Relaxed surfaces of In2Ge2O7 (C2/m)

Miller indices refer to the conventional cell with roughly a = 6.6 Å, b = 8.8 Å, c = 4.9 Å, beta = 102.5°. A slab's termination, or an adsorbate's site, needn't be the most stable one. Unless it was free, the lattice is the bulk crystal's, which may come from another functional.

A (110) slab with H added as an adsorbate (8 Ge, 1 H, 8 In and 28 O atoms, net moment 0.3 μB), relaxed in r2SCAN with the first 28 atoms held:
45
Lattice="-4.2202 5.4925 0 -5.6686 -5.4925 0 0 0 23.891" pbc="T T F"
O -7.617 1.953 5.811
O -2.673 1.953 5.811
O -5.842 -0.558 6.105
O -0.897 -0.558 6.105
In -4.838 -2.29 6.616
In -4.114 3.203 6.616
Ge -6.666 0.833 6.789
Ge -1.722 0.833 6.789
O -6.212 -3.598 7.624
O -5.488 1.894 7.624
O -7.847 0.287 7.972
O -2.903 0.287 7.972
O -4.179 -2.125 8.597
O -3.455 3.368 8.597
Ge -8.182 -0.808 9.279
Ge -3.238 -0.808 9.279
In -5.644 -3.336 9.693
In -4.919 2.157 9.693
O -6.757 -1.471 10.025
O -1.813 -1.471 10.025
O -9.134 0.225 10.334
O -4.189 0.225 10.334
O -6.424 1.371 11.057
O -1.479 1.371 11.057
O -4.58 -2.426 11.366
O -3.856 3.067 11.366
In -5.694 -0.561 11.698
In -0.749 -0.561 11.698
Ge -7.368 2.413 12.098
Ge -2.418 2.424 12.12
O -2.211 -1.772 12.805
O -7.149 -1.749 12.837
O -7.739 1.351 13.456
O -2.717 1.352 13.466
O -5.097 -0.233 13.73
O -4.371 5.149 13.77
Ge -4.791 -4.639 14.541
Ge -3.922 0.79 14.618
In -6.367 -1.584 14.801
In -5.8 3.864 14.795
O -4.787 2.143 15.346
O -5.52 -3.371 15.439
O -3.009 -0.363 15.599
O -8.047 -0.248 15.667
H -7.776 0.217 16.472

A (110) slab (8 Ge, 8 In and 28 O atoms), relaxed in HSE06+D4 with the first 28 atoms held:
44
Lattice="-4.2202 5.4925 0 -5.6686 -5.4925 0 0 0 23.891" pbc="T T F"
O -7.617 1.953 5.811
O -2.673 1.953 5.811
O -5.842 -0.558 6.105
O -0.897 -0.558 6.105
In -4.838 -2.29 6.616
In -4.114 3.203 6.616
Ge -6.666 0.833 6.789
Ge -1.722 0.833 6.789
O -6.212 -3.598 7.624
O -5.488 1.894 7.624
O -7.847 0.287 7.972
O -2.903 0.287 7.972
O -4.179 -2.125 8.597
O -3.455 3.368 8.597
Ge -8.182 -0.808 9.279
Ge -3.238 -0.808 9.279
In -5.644 -3.336 9.693
In -4.919 2.157 9.693
O -6.757 -1.471 10.025
O -1.813 -1.471 10.025
O -9.134 0.225 10.334
O -4.189 0.225 10.334
O -6.424 1.371 11.057
O -1.479 1.371 11.057
O -4.58 -2.426 11.366
O -3.856 3.067 11.366
In -5.694 -0.561 11.698
In -0.749 -0.561 11.698
Ge -7.375 2.406 12.101
Ge -2.43 2.406 12.101
O -7.154 -1.776 12.78
O -2.21 -1.776 12.78
O -7.718 1.315 13.401
O -2.774 1.315 13.401
O -5.129 -0.296 13.753
O -4.405 5.196 13.753
Ge -8.894 0.765 14.579
Ge -3.95 0.765 14.579
In -6.499 -1.605 14.749
In -5.775 3.887 14.749
O -5.502 -3.335 15.246
O -4.778 2.158 15.246
O -7.94 -0.362 15.54
O -2.995 -0.362 15.54

A (110) slab with H added as an adsorbate (8 Ge, 1 H, 8 In and 28 O atoms, net moment 1 μB), relaxed in HSE06+D4 with the first 28 atoms held:
45
Lattice="-4.2202 5.4925 0 -5.6686 -5.4925 0 0 0 23.891" pbc="T T F"
O -7.617 1.953 5.811
O -2.673 1.953 5.811
O -5.842 -0.558 6.105
O -0.897 -0.558 6.105
In -4.838 -2.29 6.616
In -4.114 3.203 6.616
Ge -6.666 0.833 6.789
Ge -1.722 0.833 6.789
O -6.212 -3.598 7.624
O -5.488 1.894 7.624
O -7.847 0.287 7.972
O -2.903 0.287 7.972
O -4.179 -2.125 8.597
O -3.455 3.368 8.597
Ge -8.182 -0.808 9.279
Ge -3.238 -0.808 9.279
In -5.644 -3.336 9.693
In -4.919 2.157 9.693
O -6.757 -1.471 10.025
O -1.813 -1.471 10.025
O -9.134 0.225 10.334
O -4.189 0.225 10.334
O -6.424 1.371 11.057
O -1.479 1.371 11.057
O -4.58 -2.426 11.366
O -3.856 3.067 11.366
In -5.694 -0.561 11.698
In -0.749 -0.561 11.698
Ge -7.38 2.395 12.099
Ge -2.396 2.456 12.11
O -2.209 -1.8 12.787
O -7.14 -1.72 12.823
O -7.774 1.34 13.449
O -2.699 1.376 13.434
O -5.063 -0.196 13.671
O -4.408 5.163 13.716
Ge -4.872 -4.6 14.501
Ge -3.899 0.805 14.564
In -6.393 -1.451 14.846
In -5.783 3.866 14.752
O -5.634 -3.317 15.295
O -4.765 2.164 15.276
O -2.979 -0.356 15.53
O -8.347 -0.188 15.732
H -8.117 0.281 16.541

A (110) slab with H added as an adsorbate (8 Ge, 1 H, 8 In and 28 O atoms), relaxed in HSE06+D4 with the first 28 atoms held:
45
Lattice="-4.2202 5.4925 0 -5.6686 -5.4925 0 0 0 23.891" pbc="T T F"
O -7.617 1.953 5.811
O -2.673 1.953 5.811
O -5.842 -0.558 6.105
O -0.897 -0.558 6.105
In -4.838 -2.29 6.616
In -4.114 3.203 6.616
Ge -6.666 0.833 6.789
Ge -1.722 0.833 6.789
O -6.212 -3.598 7.624
O -5.488 1.894 7.624
O -7.847 0.287 7.972
O -2.903 0.287 7.972
O -4.179 -2.125 8.597
O -3.455 3.368 8.597
Ge -8.182 -0.808 9.279
Ge -3.238 -0.808 9.279
In -5.644 -3.336 9.693
In -4.919 2.157 9.693
O -6.757 -1.471 10.025
O -1.813 -1.471 10.025
O -9.134 0.225 10.334
O -4.189 0.225 10.334
O -6.424 1.371 11.057
O -1.479 1.371 11.057
O -4.58 -2.426 11.366
O -3.856 3.067 11.366
In -5.694 -0.561 11.698
In -0.749 -0.561 11.698
Ge -7.371 2.41 12.088
Ge -2.415 2.43 12.107
O -7.142 -1.753 12.819
O -2.208 -1.78 12.787
O -7.752 1.352 13.435
O -2.723 1.355 13.439
O -5.101 -0.232 13.712
O -4.377 5.155 13.75
Ge -4.793 -4.639 14.525
Ge -3.923 0.791 14.583
In -6.373 -1.581 14.788
In -5.799 3.866 14.761
O -4.791 2.151 15.287
O -5.522 -3.361 15.402
O -3.002 -0.365 15.547
O -8.036 -0.25 15.631
H -7.785 0.198 16.449
